Relaxed surfaces of Sn2MoO6 (Cmmm)

Miller indices refer to the conventional cell with roughly a = 6.7 Å, b = 6.8 Å, c = 9.3 Å. A slab's termination, or an adsorbate's site, needn't be the most stable one. Unless it was free, the lattice is the bulk crystal's, which may come from another functional.

A (010) slab (16 Mo, 96 O and 32 Sn atoms), relaxed in r2SCAN:
144
Lattice="9.5469 0 0 0 13.3574 0 0 0 27.3395" pbc="T T F"
O 4.773 0.01 7.304
O 4.773 6.689 7.304
O 1.725 0.009 7.366
O 7.822 0.009 7.366
O 1.725 6.688 7.366
O 7.822 6.688 7.366
Mo 3.198 0.007 8.349
Mo 6.349 0.007 8.349
Mo 3.198 6.686 8.349
Mo 6.349 6.686 8.349
O 3.258 4.649 8.448
O 6.289 4.649 8.448
O 3.258 11.328 8.448
O 6.289 11.328 8.448
O 0 2.033 8.463
O 3.258 2.044 8.454
O 6.289 2.044 8.454
O 0 4.661 8.463
O 0 8.712 8.463
O 3.258 8.723 8.454
O 6.289 8.723 8.454
O 0 11.34 8.463
Sn 0 0.008 8.682
Sn 1.62 3.346 8.711
Sn 4.773 3.348 8.716
Sn 7.927 3.346 8.711
Sn 0 6.686 8.682
Sn 1.62 10.025 8.711
Sn 4.773 10.026 8.716
Sn 7.927 10.025 8.711
O 4.773 0.004 9.805
O 4.773 6.683 9.805
O 1.689 0.008 9.903
O 7.858 0.008 9.903
O 1.689 6.687 9.903
O 7.858 6.687 9.903
O 4.773 3.35 10.694
O 4.773 10.028 10.694
O 1.641 3.352 10.755
O 7.906 3.352 10.755
O 1.641 10.031 10.755
O 7.906 10.031 10.755
Sn 4.773 0.006 11.835
Sn 4.773 6.685 11.835
Sn 1.61 0.009 11.94
Sn 7.937 0.009 11.94
O 0 1.304 11.942
Sn 1.61 6.687 11.94
Sn 7.937 6.687 11.94
O 0 7.983 11.942
O 3.209 1.356 11.962
O 6.338 1.356 11.962
O 3.206 5.337 11.969
O 6.341 5.337 11.969
O 0 5.392 11.956
O 3.209 8.035 11.962
O 6.338 8.035 11.962
O 3.206 12.016 11.969
O 6.341 12.016 11.969
O 0 12.07 11.956
Sn 0 3.348 12.058
Mo 3.245 3.347 12.067
Mo 6.302 3.347 12.067
Sn 0 10.026 12.058
Mo 3.245 10.026 12.067
Mo 6.302 10.026 12.067
O 1.629 3.339 13.342
O 7.918 3.339 13.342
O 1.629 10.018 13.342
O 7.918 10.018 13.342
O 4.773 3.345 13.416
O 4.773 10.024 13.416
O 4.773 0.003 13.924
O 4.773 6.682 13.924
O 1.629 0.01 13.998
O 7.918 0.01 13.998
O 1.629 6.688 13.998
O 7.918 6.688 13.998
Sn 0 0.001 15.281
Mo 3.245 0.002 15.273
Mo 6.302 0.002 15.273
Sn 0 6.68 15.281
Mo 3.245 6.68 15.273
Mo 6.302 6.68 15.273
O 0 2.045 15.398
O 3.209 1.992 15.377
O 6.338 1.992 15.377
Sn 1.61 3.34 15.4
Sn 7.937 3.34 15.4
O 0 4.636 15.383
O 3.206 4.69 15.371
O 6.341 4.69 15.371
O 0 8.723 15.398
O 3.209 8.671 15.377
O 6.338 8.671 15.377
Sn 1.61 10.019 15.4
Sn 7.937 10.019 15.4
O 0 11.314 15.383
O 3.206 11.369 15.371
O 6.341 11.369 15.371
Sn 4.773 3.343 15.504
Sn 4.773 10.021 15.504
O 4.773 -0.001 16.645
O 1.641 6.676 16.584
O 4.773 6.678 16.645
O 7.906 6.676 16.584
O 1.641 13.354 16.584
O 7.906 13.354 16.584
O 1.689 3.341 17.436
O 7.858 3.341 17.436
O 1.689 10.019 17.436
O 7.858 10.019 17.436
O 4.773 3.345 17.534
O 4.773 10.023 17.534
Sn 1.62 0.002 18.629
Sn 4.773 0.001 18.624
Sn 7.927 0.002 18.629
Sn 1.62 6.681 18.629
Sn 4.773 6.68 18.624
Sn 7.927 6.681 18.629
Sn 0 3.341 18.657
Sn 0 10.02 18.657
O 0 1.316 18.876
O 3.258 1.305 18.885
O 6.289 1.305 18.885
O 0 5.366 18.877
O 3.258 5.378 18.891
O 6.289 5.378 18.891
O 0 7.995 18.876
O 3.258 7.983 18.885
O 6.289 7.983 18.885
O 0 12.045 18.877
O 3.258 12.057 18.891
O 6.289 12.057 18.891
Mo 3.198 3.341 18.99
Mo 6.349 3.341 18.99
Mo 3.198 10.02 18.99
Mo 6.349 10.02 18.99
O 1.725 3.34 19.974
O 4.773 3.339 20.035
O 7.822 3.34 19.974
O 1.725 10.018 19.974
O 4.773 10.017 20.035
O 7.822 10.018 19.974

A (011) slab (16 Mo, 96 O and 32 Sn atoms), relaxed in r2SCAN:
144
Lattice="13.3574 0 0 -6.6724 11.6795 0 0 0 28.5771" pbc="T T F"
O 0.001 5.312 7.31
O 6.68 5.312 7.31
Mo 0.001 5.235 8.98
Mo 6.679 5.235 8.98
Sn 0.003 10.99 9.105
Sn 6.682 10.99 9.105
O 0.001 2.668 9.165
O 6.68 2.667 9.165
O -1.807 4.748 9.219
O 1.808 4.749 9.22
O 4.872 4.748 9.219
O 8.487 4.749 9.22
O -0.001 6.94 9.498
O 6.678 6.94 9.498
O -5.32 9.616 10.019
O -1.352 9.617 10.022
O 1.359 9.616 10.019
O 5.326 9.617 10.022
O -3.336 7.289 10.126
O 3.343 7.289 10.126
Sn 3.34 4.069 10.273
Sn 10.019 4.069 10.273
Sn -3.337 10.361 10.458
Sn 3.342 10.361 10.458
O 0.002 0.523 10.863
O 6.68 0.523 10.863
Mo 0 2.609 10.867
Mo 6.679 2.609 10.867
O 2.059 2.575 11.022
O 4.62 2.573 11.019
O 8.738 2.575 11.021
O 11.299 2.573 11.019
Sn 0.004 8.407 11.002
Sn 6.682 8.407 11.002
O 0 4.49 11.298
O 6.679 4.49 11.298
Mo -3.335 7.206 11.797
Mo 3.344 7.206 11.797
O 3.343 5.182 11.917
O 10.021 5.182 11.917
O -1.319 7.162 12.019
O 1.324 7.159 12.014
O 5.36 7.162 12.019
O 8.003 7.16 12.014
Sn 3.34 1.452 12.138
Sn 10.018 1.452 12.138
O -3.339 9.212 12.18
O 3.34 9.212 12.18
O 0.006 9.622 12.672
O 6.684 9.622 12.672
Sn 0.006 11.665 12.827
Sn 6.685 11.665 12.827
O 2.065 0.015 12.872
O 4.614 0.013 12.868
O 8.744 0.015 12.872
O 11.293 0.013 12.868
Sn 0.004 5.814 12.862
Sn 6.682 5.814 12.862
O -0.001 2.041 13.002
O 6.678 2.041 13.002
O 3.344 2.59 13.771
O 10.022 2.59 13.771
O -1.333 4.543 13.841
O 1.341 4.541 13.838
O 5.345 4.543 13.84
O 8.02 4.541 13.838
Mo 3.343 4.675 13.937
Mo 10.021 4.675 13.937
Sn -3.333 10.396 13.9
Sn 3.346 10.396 13.9
O -3.338 6.613 14.005
O 3.341 6.613 14.006
O 0.008 7.005 14.572
O 6.687 7.005 14.571
Mo 0.006 8.942 14.64
Mo 6.685 8.942 14.64
Sn 0.003 3.221 14.677
Sn 6.682 3.221 14.677
O -4.671 9.077 14.739
O -1.996 9.075 14.737
O 2.008 9.077 14.74
O 4.682 9.075 14.737
O 0.005 11.027 14.806
O 6.684 11.027 14.806
O -3.329 11.577 15.575
O 3.35 11.577 15.575
O 1.278 1.923 15.705
O 5.407 1.925 15.709
O 7.956 1.923 15.705
O 12.086 1.925 15.709
Sn 3.342 1.952 15.75
Sn 10.021 1.952 15.75
Sn -3.334 7.803 15.715
Sn 3.345 7.803 15.715
O 3.343 3.995 15.905
O 10.022 3.995 15.905
Sn 0.003 0.486 16.439
Sn 6.681 0.486 16.439
O 0.009 4.406 16.397
O 6.688 4.406 16.397
O -2.011 6.455 16.558
O 2.024 6.458 16.563
O 4.668 6.455 16.558
O 8.703 6.458 16.563
O 0.006 8.435 16.66
O 6.685 8.435 16.66
Mo 0.005 6.411 16.78
Mo 6.684 6.411 16.78
O -3.33 9.127 17.279
O 3.348 9.127 17.279
Sn 3.345 5.211 17.575
Sn 10.024 5.211 17.575
O -5.389 11.043 17.556
O -1.271 11.045 17.558
O 1.29 11.043 17.556
O 5.407 11.045 17.558
O 3.341 1.415 17.714
O 10.02 1.415 17.714
Mo -3.33 11.009 17.71
Mo 3.349 11.009 17.71
Sn 0.007 3.257 18.119
Sn 6.686 3.257 18.119
Sn 0.009 9.549 18.304
Sn 6.688 9.549 18.304
O 0.006 6.328 18.451
O 6.685 6.328 18.451
O -1.977 4.001 18.556
O 1.99 4.002 18.558
O 4.701 4.001 18.555
O 8.669 4.002 18.558
O -3.329 6.678 19.079
O 3.349 6.677 19.079
O -1.523 8.87 19.358
O 1.541 8.869 19.357
O 5.155 8.87 19.358
O 8.219 8.869 19.357
O -3.331 10.95 19.412
O 3.348 10.95 19.412
Sn 3.346 2.627 19.472
Sn 10.024 2.627 19.472
Mo -3.33 8.382 19.597
Mo 3.348 8.382 19.597
O -3.331 8.306 21.267
O 3.348 8.306 21.267

A (021) slab (16 Mo, 96 O and 32 Sn atoms), relaxed in r2SCAN with the first 54 atoms held:
144
Lattice="10.6579 0 0 4.1812 12.6861 0 0 0 27.6269" pbc="T T F"
O 6.788 4.798 11.475
O 8.879 11.141 11.475
Sn 2.476 2.7 11.678
Sn 4.567 9.043 11.678
O 8.789 0.613 11.831
O 10.879 6.956 11.831
O 3.483 0.956 12.211
O 4.326 3.503 12.204
Mo 4.972 5.393 12.216
O 5.574 7.299 12.211
O 6.416 9.846 12.204
Mo 7.063 11.736 12.216
O 9.595 3.873 12.554
O 11.686 10.216 12.554
Sn 5.321 1.762 12.733
Sn 7.412 8.105 12.733
O 3.138 5.994 12.913
O 5.228 12.337 12.913
O 6.317 0.022 13.263
O 7.159 2.569 13.255
Mo 7.761 4.474 13.251
O 8.407 6.365 13.263
O 9.25 8.912 13.255
Mo 9.852 10.817 13.251
O 1.854 2.912 13.636
O 3.944 9.255 13.636
Sn 8.166 0.825 13.789
Sn 10.257 7.168 13.789
O 5.945 5.07 13.991
O 8.035 11.413 13.991
O 10.004 1.583 14.316
Sn 10.642 3.524 14.32
O 11.281 5.466 14.323
O 12.094 7.926 14.316
Sn 12.733 9.867 14.32
O 13.372 11.809 14.323
O 4.682 1.979 14.648
O 6.773 8.322 14.648
Sn 2.461 6.224 14.851
Sn 4.551 12.567 14.851
O 8.773 4.137 15.004
O 10.864 10.48 15.004
O 2.219 0.684 15.377
Mo 2.866 2.575 15.389
O 3.468 4.48 15.384
O 4.31 7.027 15.377
Mo 4.956 8.918 15.389
O 5.558 10.823 15.384
O 7.489 1.054 15.727
O 9.58 7.397 15.727
Sn 5.306 5.287 15.906
Sn 7.396 11.63 15.906
O 11.689 3.176 16.086
O 13.78 9.519 16.086
Sn 10.196 0.152 7.425
O 3.961 2.211 7.426
Sn 12.287 6.495 7.425
O 6.051 8.554 7.426
O 1.57 0.857 7.785
O 2.843 4.72 7.788
O 3.661 7.2 7.785
O 4.933 11.063 7.788
Sn 2.148 2.807 8.236
Sn 4.239 9.15 8.236
O 6.739 1.295 8.267
O 8.83 7.638 8.267
O 10.992 3.403 8.593
Sn 4.546 5.534 8.582
O 13.083 9.747 8.593
Sn 6.636 11.877 8.582
Mo 5.121 1.827 8.781
O 5.69 3.83 8.787
O 6.48 6.221 8.783
Mo 7.212 8.17 8.781
O 7.781 10.173 8.787
O 8.571 12.564 8.783
O 9.664 0.329 9.389
O 11.754 6.672 9.389
Sn 7.407 4.59 9.622
Sn 9.497 10.933 9.622
O 3.264 2.436 9.834
O 5.355 8.779 9.834
O 8.448 2.885 9.934
O 9.258 5.339 9.93
O 10.539 9.228 9.934
O 11.349 11.682 9.93
Mo 7.762 0.956 10.059
Mo 9.853 7.299 10.059
Sn 10.291 3.638 10.515
O 3.936 5.738 10.457
Sn 12.382 9.981 10.515
O 6.027 12.081 10.457
O 5.882 1.573 10.698
O 7.972 7.916 10.698
O 0.649 1.94 11.122
O 1.463 4.397 11.116
O 2.74 8.283 11.122
O 3.553 10.74 11.116
Sn 10.627 0.011 11.184
Sn 12.718 6.354 11.184
O 6.277 3.576 16.418
O 7.107 6.081 16.41
O 8.367 9.919 16.418
O 9.198 12.424 16.41
Mo 5.67 1.649 16.49
Mo 7.761 7.992 16.49
O 10.392 0.096 16.819
O 12.483 6.439 16.819
Sn 8.113 4.359 16.985
Sn 10.204 10.702 16.985
O 3.803 2.258 17.201
O 5.894 8.601 17.201
Sn 8.5 0.717 17.487
Sn 10.591 7.06 17.487
O 9.149 2.678 17.609
O 9.947 5.096 17.605
O 11.24 9.021 17.609
O 12.038 11.439 17.605
Sn 11.029 3.398 17.947
O 4.501 5.556 17.85
Sn 13.12 9.741 17.947
O 6.591 11.899 17.85
O 6.6 1.342 18.056
O 8.691 7.685 18.056
O 1.283 1.758 18.74
O 2.081 4.179 18.734
O 3.373 8.101 18.74
O 4.172 10.522 18.734
O 7.218 4.658 18.847
Mo 2.644 6.166 18.848
O 9.309 11.001 18.847
Mo 4.734 12.509 18.848
Sn 3.26 2.449 19.097
Sn 5.35 8.792 19.097
O 9.52 0.38 19.238
O 11.611 6.723 19.238
Mo 5.569 5.205 19.373
Mo 7.659 11.548 19.373
O 3.797 0.645 19.844
O 4.763 3.579 19.844
O 5.888 6.988 19.844
O 6.854 9.922 19.844
O 3.535 5.874 20.288
O 5.625 12.217 20.288

A (023) slab (20 Mo, 120 O and 40 Sn atoms), relaxed in r2SCAN:
180
Lattice="13.3574 0 0 3.3487 13.8923 0 0 0 26.1481" pbc="T T F"
Sn 3.337 3.011 7.122
Sn 3.358 12.525 7.333
Sn 10.013 12.557 7.338
O 6.61 3.874 8.175
O 13.434 3.858 8.164
O 6.679 13.257 8.235
O 13.382 13.265 8.206
O 1.943 1.906 8.333
O 4.74 1.908 8.332
O 1.567 6.346 8.301
O 5.11 6.356 8.319
O 8.28 6.381 8.304
O 11.776 6.365 8.293
O 10.062 8.625 8.341
O 4.657 11.236 8.432
O 8.489 1.874 8.469
O 11.542 1.874 8.468
O 8.717 11.278 8.452
O 11.352 11.302 8.474
O 15.389 11.25 8.458
O 3.34 4.396 8.63
Mo 10.026 6.838 8.597
O 3.315 8.409 8.579
Mo 6.724 2.132 8.693
Mo 13.308 2.119 8.687
O 10.02 4.336 8.784
Mo 3.339 6.54 8.783
Sn 6.683 11.393 8.817
Sn 13.375 11.408 8.839
O 0.068 0.008 8.862
O 6.609 0.019 8.881
O 6.683 9.351 8.988
O 13.371 9.356 9.031
Sn 6.686 5.57 9.331
Sn 13.358 5.561 9.306
Sn 3.338 0.904 9.54
Sn 10.018 0.903 9.486
Sn 3.356 10.172 9.592
Sn 10.031 10.26 9.627
Mo 10.022 4.407 10.478
O 10.036 6.512 10.467
O 6.625 1.937 10.563
O 13.407 1.93 10.556
Mo 3.343 4.548 10.571
O 7.994 4.492 10.643
O 12.054 4.519 10.638
O 5.332 4.548 10.666
O 1.342 4.565 10.655
O 3.321 6.598 10.656
O 13.359 7.084 10.743
O 6.699 7.018 10.764
Mo 6.69 9.052 10.838
O 8.717 9.143 10.78
O 11.402 9.153 10.818
O 6.712 11.2 10.814
O 13.337 11.174 10.846
O 12.063 13.814 10.827
O 14.662 13.804 10.817
O 3.339 2.509 10.919
O 10.024 2.454 10.932
Mo 13.374 9.046 10.876
O 4.689 9.2 10.867
O 15.298 9.198 10.89
Sn 3.355 13.652 10.865
Sn 10.017 13.685 10.888
O 5.391 13.817 10.857
O 7.985 13.823 10.866
O 3.32 11.635 11.177
O 10.05 11.652 11.202
Sn 6.67 3.578 11.92
Sn 13.372 3.585 11.907
Sn 10.024 8.087 11.859
Sn 3.357 8.173 11.946
Sn 6.685 12.825 12.062
Sn 13.365 12.854 12.068
O 10.024 4.447 12.663
O 3.337 4.469 12.67
Mo 6.692 7.173 12.829
Mo 13.362 7.221 12.841
O 6.735 9.167 12.817
O 8.678 7.021 12.914
O 11.401 7.019 12.896
O 1.953 7.067 12.942
O 13.328 9.187 12.885
O 3.341 13.648 12.923
O 10.027 13.617 12.945
O 4.718 7.059 12.954
Sn 3.342 2.444 13.073
O 5.393 2.434 13.075
O 7.97 2.43 13.072
Sn 10.021 2.444 13.073
O 1.291 2.454 13.071
O 12.072 2.458 13.075
O 6.691 5.132 13.223
O 13.363 5.163 13.201
O 5.314 11.721 13.193
O 8.08 11.713 13.205
O 14.712 11.759 13.233
O 3.297 9.613 13.329
O 10.062 9.593 13.262
Mo 3.34 11.607 13.317
Mo 10.028 11.559 13.305
O 11.989 11.761 13.251
O 3.347 0.419 13.477
O 10.017 0.44 13.484
Sn 10.025 5.926 14.079
Sn 3.348 5.955 14.085
Sn 6.669 1.303 14.24
Sn 13.371 1.309 14.227
Sn 6.676 10.607 14.2
Sn 13.366 10.693 14.288
O 13.34 7.127 14.945
O 6.713 7.145 14.969
O 3.345 2.378 15.228
O 10.017 2.434 15.215
O 2.048 4.957 15.28
O 4.642 4.963 15.289
O 8.728 4.975 15.33
O 11.327 4.966 15.319
Sn 6.678 5.128 15.282
Sn 13.373 5.095 15.259
O 3.321 7.58 15.332
O 10.053 7.605 15.301
O 5.344 9.58 15.28
O 8.092 9.582 15.256
O 11.988 9.627 15.329
Mo 3.343 9.728 15.309
Mo 10.016 9.734 15.271
O 14.673 9.637 15.367
O 10.031 11.695 15.403
O 3.333 11.762 15.382
O 1.352 0.339 15.481
O 5.342 0.322 15.492
O 7.987 0.368 15.508
O 12.047 0.396 15.503
O 6.712 12.182 15.491
Mo 3.341 0.34 15.576
O 6.634 2.958 15.59
O 13.416 2.951 15.584
Mo 10.02 0.481 15.669
O 13.354 12.267 15.68
Sn 13.359 8.519 16.52
Sn 3.346 3.984 16.606
Sn 6.677 8.608 16.554
Sn 10.024 3.985 16.661
Sn 3.346 13.21 16.816
Sn 10.033 13.219 16.84
O 10.02 9.424 17.115
O 3.35 9.429 17.159
O 6.616 4.88 17.284
O 13.433 4.869 17.265
Sn 3.35 7.387 17.33
Sn 10.015 7.372 17.308
O 10.021 0.55 17.362
Mo 6.694 12.24 17.363
O 3.344 0.491 17.517
Mo 6.733 2.768 17.46
Mo 13.317 2.756 17.454
Mo 13.364 11.94 17.55
O 6.718 10.371 17.568
O 8.499 3.014 17.679
O 11.552 3.014 17.677
O 5.376 7.544 17.714
O 8.001 7.529 17.688
O 12.038 7.478 17.673
O 14.673 7.501 17.695
O 1.944 2.979 17.814
O 4.741 2.982 17.814
O 13.329 10.153 17.807
O 4.923 12.424 17.827
O 8.466 12.434 17.845
O 15.11 12.398 17.843
O 3.354 5.522 17.912
O 10.008 5.516 17.941
O 11.614 12.413 17.853
O 6.608 1.029 17.983
O 13.431 1.013 17.971
Sn 13.377 6.223 18.809
Sn 6.674 6.255 18.814
Sn 3.347 1.876 19.025
